Relaxed structures from a DFT study of C on O's site next to interstitial Ga in Ga2O3 (C2/m); at a 3-fold site of O and a 4-fold site of Ga

They can include metastable forms, forms that only their symmetry keeps from distorting, and reference structures, such as a clean host or a free molecule. Many lattices were held, and may come from another functional. Learned potentials proposed many of the starting structures, and made any amorphous part.

A supercell with the defect (1 C, 33 Ga and 47 O atoms, charge +1), relaxed in r2SCAN:
81
Lattice="-7.5171 -1.5199 5.6388 -6.1283 7.5996 -0.0022 -4.7395 -7.5996 -5.6432" pbc="T T T"
O -8.84 -3.064 -5.324
Ga -6.959 -6.097 -4.576
Ga -6.946 -3.091 -4.618
O -11.154 -1.528 -4.272
O -5.05 -6.09 -4.237
Ga -10.155 -3.043 -3.998
Ga -10.182 -0.006 -3.951
Ga -4.067 -4.568 -3.938
O -7.361 -1.572 -3.486
O -7.335 -7.622 -3.422
O -7.33 -4.57 -3.424
O -9.678 -3.011 -2.223
O -3.58 -1.57 -2.224
O -9.621 0.016 -2.2
O -9.621 2.996 -2.193
O -9.675 -6.051 -2.14
Ga -6.785 -1.602 -1.768
Ga -6.833 -4.592 -1.668
Ga -12.963 -3.005 -1.678
Ga -12.974 -0.004 -1.657
Ga -6.804 1.561 -1.597
O -11.938 -4.502 -1.363
O -5.801 -3.097 -1.387
O -11.941 -1.502 -1.42
O -11.948 1.5 -1.415
O -5.958 -0.047 -1.267
O -5.892 3.111 -1.339
Ga -10.049 -4.502 -1.062
Ga -3.903 -3.067 -1.057
Ga -10.054 -1.508 -1.059
Ga -10.038 -7.597 -1.039
Ga -3.93 -0.029 -1.036
Ga -10.072 1.509 -1.023
O -8.19 -4.512 -0.381
O -14.326 -3.09 -0.412
O -8.091 -1.608 -0.414
O -14.317 -0.004 -0.361
O -1.991 -0.022 -0.321
O -8.116 1.576 -0.33
O -8.175 4.562 -0.335
O -4.075 -1.53 0.327
O -10.028 -0.005 0.323
O -10.246 -6.081 0.39
O -10.199 -2.985 0.36
O -16.375 -1.512 0.363
O -4.074 1.526 0.438
O -10.206 3 0.369
Ga -7.935 -0.047 0.646
Ga -14.535 -1.632 0.931
Ga -8.314 -3.032 1.027
Ga -14.545 1.62 0.967
Ga -8.317 6.088 1.045
Ga -8.331 3.069 1.067
O -12.649 -1.631 1.191
O -12.653 1.611 1.182
O -12.557 -4.569 1.38
O -6.42 -3.009 1.377
O -6.438 3.031 1.435
O -6.301 0.005 1.46
Ga -11.56 -3.04 1.643
Ga -11.587 3.03 1.636
Ga -5.333 -1.549 1.686
Ga -5.353 1.566 1.734
Ga -12.52 -0.01 2.035
O -8.743 -4.502 2.193
O -8.607 -1.408 2.207
O -14.529 -0.004 2.192
Ga -9.908 0.031 2.197
O -8.721 4.567 2.203
O -8.633 1.464 2.252
C -11.26 -0.022 3.423
O -11.078 3.053 3.387
O -11.064 6.076 3.462
Ga -14.406 3.076 3.963
Ga -8.153 -1.508 4.053
Ga -8.145 1.563 4.07
O -13.344 4.553 4.236
O -7.188 0.022 4.304
Ga -11.449 4.522 4.547
Ga -11.443 1.525 4.584
O -9.509 1.528 5.319

A supercell with the defect (1 C, 33 Ga and 47 O atoms, charge +1), relaxed in HSE06:
81
Lattice="-7.5171 -1.5199 5.6388 -6.1283 7.5996 -0.0022 -4.7395 -7.5996 -5.6432" pbc="T T T"
O -8.837 -3.067 -5.318
Ga -6.957 -6.099 -4.568
Ga -6.942 -3.096 -4.615
O -11.147 -1.528 -4.275
O -5.043 -6.09 -4.238
Ga -10.16 -3.045 -4.005
Ga -10.187 -0.006 -3.953
Ga -4.069 -4.568 -3.941
O -7.335 -1.577 -3.486
O -7.306 -7.624 -3.416
O -7.304 -4.572 -3.417
O -9.7 -3.012 -2.228
O -3.609 -1.57 -2.227
O -9.651 0.013 -2.199
O -9.65 2.995 -2.193
O -9.704 -6.053 -2.146
Ga -6.773 -1.601 -1.769
Ga -6.827 -4.591 -1.662
Ga -12.957 -3.009 -1.677
Ga -12.968 -0.006 -1.651
Ga -6.796 1.564 -1.597
O -11.941 -4.503 -1.358
O -5.806 -3.097 -1.38
O -11.948 -1.505 -1.407
O -11.956 1.499 -1.398
O -5.962 -0.044 -1.274
O -5.895 3.112 -1.341
Ga -10.049 -4.503 -1.073
Ga -3.905 -3.065 -1.062
Ga -10.06 -1.512 -1.063
Ga -10.04 -7.597 -1.04
Ga -3.924 -0.027 -1.041
Ga -10.078 1.509 -1.024
O -8.194 -4.515 -0.39
O -14.328 -3.085 -0.424
O -8.088 -1.609 -0.424
O -14.32 -0.006 -0.372
O -1.988 -0.024 -0.325
O -8.113 1.574 -0.341
O -8.179 4.561 -0.347
O -4.074 -1.525 0.337
O -10.007 -0.005 0.331
O -10.239 -6.082 0.401
O -10.198 -2.983 0.366
O -16.369 -1.512 0.375
O -10.204 2.996 0.379
O -4.068 1.524 0.453
Ga -7.934 -0.05 0.619
Ga -14.532 -1.638 0.929
Ga -8.316 -3.03 1.029
Ga -14.544 1.625 0.969
Ga -8.314 6.088 1.047
Ga -8.331 3.069 1.07
O -12.652 -1.629 1.198
O -12.658 1.611 1.193
O -12.548 -4.57 1.375
O -6.419 -3.011 1.372
O -6.31 0.005 1.442
O -6.434 3.029 1.426
Ga -11.566 -3.038 1.638
Ga -11.594 3.029 1.633
Ga -5.345 -1.546 1.678
Ga -5.363 1.561 1.727
Ga -12.52 -0.01 2.033
O -8.725 -4.498 2.197
O -8.603 -1.406 2.217
O -14.517 -0.003 2.196
Ga -9.892 0.036 2.203
O -8.694 4.566 2.204
O -8.631 1.47 2.266
C -11.257 -0.019 3.418
O -11.1 3.058 3.383
O -11.092 6.078 3.454
Ga -14.398 3.077 3.966
Ga -8.147 -1.507 4.058
Ga -8.139 1.563 4.078
O -13.349 4.555 4.243
O -7.192 0.021 4.313
Ga -11.45 4.523 4.54
Ga -11.44 1.526 4.579
O -9.506 1.532 5.317

A supercell with the defect (1 C, 33 Ga and 47 O atoms, charge +1), relaxed in PBEsol:
81
Lattice="-7.5171 -1.5199 5.6388 -6.1283 7.5996 -0.0022 -4.7395 -7.5996 -5.6432" pbc="T T T"
O -8.841 -3.065 -5.326
Ga -6.958 -6.097 -4.57
Ga -6.943 -3.092 -4.615
O -11.151 -1.527 -4.273
O -5.047 -6.088 -4.235
Ga -10.155 -3.043 -3.999
Ga -4.066 -4.566 -3.936
Ga -10.184 -0.005 -3.949
O -7.367 -1.573 -3.486
O -7.342 -7.623 -3.421
O -7.338 -4.569 -3.423
O -9.673 -3.01 -2.224
O -3.577 -1.567 -2.222
O -9.618 0.016 -2.199
O -9.615 2.994 -2.192
O -9.668 -6.051 -2.138
Ga -6.781 -1.599 -1.773
Ga -6.833 -4.59 -1.67
Ga -12.962 -3.007 -1.68
Ga -12.975 -0.005 -1.657
Ga -6.807 1.564 -1.598
O -11.94 -4.503 -1.363
O -5.803 -3.096 -1.388
O -11.944 -1.503 -1.423
O -11.952 1.5 -1.418
O -5.964 -0.044 -1.257
O -5.892 3.112 -1.344
Ga -10.05 -4.501 -1.066
Ga -3.904 -3.068 -1.061
Ga -10.056 -1.508 -1.062
Ga -10.038 -7.597 -1.041
Ga -3.928 -0.028 -1.036
Ga -10.077 1.508 -1.025
O -8.189 -4.51 -0.381
O -14.324 -3.093 -0.412
O -8.089 -1.609 -0.415
O -14.317 -0.005 -0.36
O -1.99 -0.02 -0.318
O -8.117 1.578 -0.328
O -8.175 4.562 -0.335
O -4.076 -1.528 0.326
O -10.03 -0.006 0.32
O -10.246 -6.08 0.389
O -10.201 -2.984 0.359
O -16.375 -1.514 0.363
O -4.075 1.526 0.439
O -10.208 2.999 0.369
Ga -7.922 -0.048 0.637
Ga -14.534 -1.635 0.93
Ga -8.315 -3.031 1.03
Ga -14.545 1.622 0.968
Ga -8.315 6.088 1.049
Ga -8.332 3.07 1.072
O -12.646 -1.627 1.187
O -12.65 1.605 1.177
O -12.553 -4.568 1.382
O -6.418 -3.012 1.378
O -6.437 3.031 1.435
O -6.301 0.005 1.474
Ga -11.561 -3.036 1.646
Ga -11.591 3.026 1.639
Ga -5.332 -1.551 1.687
Ga -5.352 1.567 1.737
Ga -12.523 -0.01 2.043
O -8.753 -4.501 2.193
O -8.608 -1.41 2.209
O -14.533 -0.005 2.192
Ga -9.906 0.033 2.193
O -8.728 4.567 2.203
O -8.633 1.466 2.255
C -11.257 -0.022 3.426
O -11.07 3.052 3.386
O -11.055 6.075 3.461
Ga -14.406 3.076 3.961
Ga -8.152 -1.507 4.056
Ga -8.144 1.561 4.074
O -13.347 4.553 4.234
O -7.188 0.021 4.31
Ga -11.45 4.521 4.542
Ga -11.441 1.524 4.582
O -9.508 1.526 5.322

A supercell with the defect (1 C, 33 Ga and 47 O atoms, charge +1), relaxed in RPBE:
81
Lattice="-7.5171 -1.5199 5.6388 -6.1283 7.5996 -0.0022 -4.7395 -7.5996 -5.6432" pbc="T T T"
O -8.852 -3.065 -5.337
Ga -6.967 -6.096 -4.57
Ga -6.953 -3.092 -4.611
O -11.157 -1.522 -4.265
O -5.055 -6.087 -4.224
Ga -10.149 -3.038 -3.993
Ga -4.06 -4.566 -3.927
Ga -10.176 -0.002 -3.939
O -7.413 -1.571 -3.479
O -7.396 -7.62 -3.419
O -7.39 -4.567 -3.422
O -9.629 -3.004 -2.226
O -3.522 -1.565 -2.228
O -9.558 0.023 -2.203
O -9.556 2.991 -2.197
O -9.614 -6.047 -2.137
Ga -6.791 -1.601 -1.776
Ga -6.841 -4.59 -1.677
Ga -12.968 -3 -1.681
Ga -12.984 0 -1.662
Ga -6.82 1.563 -1.597
O -11.935 -1.496 -1.451
O -11.933 -4.496 -1.368
O -5.794 -3.096 -1.404
O -11.941 1.502 -1.449
O -5.894 3.114 -1.351
O -5.969 -0.048 -1.245
Ga -10.041 -4.497 -1.067
Ga -3.894 -3.069 -1.066
Ga -10.049 -1.501 -1.063
Ga -10.029 -7.597 -1.047
Ga -3.931 -0.027 -1.04
Ga -10.07 1.507 -1.024
O -8.177 -4.505 -0.372
O -14.316 -3.103 -0.4
O -8.085 -1.609 -0.402
O -14.307 -0.005 -0.347
O -1.987 -0.015 -0.314
O -8.115 1.578 -0.309
O -8.164 4.566 -0.319
O -4.085 -1.531 0.312
O -10.075 -0.006 0.318
O -10.258 -6.077 0.379
O -10.207 -2.983 0.353
O -16.388 -1.516 0.352
O -4.09 1.526 0.423
O -10.215 3.002 0.36
Ga -7.909 -0.048 0.658
Ga -14.547 -1.636 0.939
Ga -8.317 -3.033 1.04
Ga -14.554 1.62 0.974
Ga -8.339 3.074 1.083
Ga -8.323 6.091 1.056
O -12.647 -1.632 1.173
O -12.647 1.601 1.157
O -12.563 -4.568 1.4
O -6.417 -3.013 1.388
O -6.295 0.003 1.515
O -6.441 3.035 1.453
Ga -11.587 3.02 1.642
Ga -11.555 -3.037 1.651
Ga -5.314 -1.557 1.696
Ga -5.34 1.573 1.746
Ga -12.529 -0.014 2.036
O -8.791 -4.504 2.196
O -8.618 -1.414 2.213
O -14.571 -0.01 2.195
Ga -9.92 0.032 2.192
O -8.777 4.571 2.211
O -8.641 1.466 2.257
C -11.268 -0.027 3.423
O -11.021 3.043 3.379
O -11.002 6.07 3.465
Ga -14.417 3.077 3.959
Ga -8.151 -1.507 4.059
Ga -8.143 1.565 4.075
O -13.338 4.55 4.217
O -7.179 0.023 4.305
Ga -11.442 4.515 4.537
Ga -11.442 1.518 4.576
O -9.505 1.518 5.325
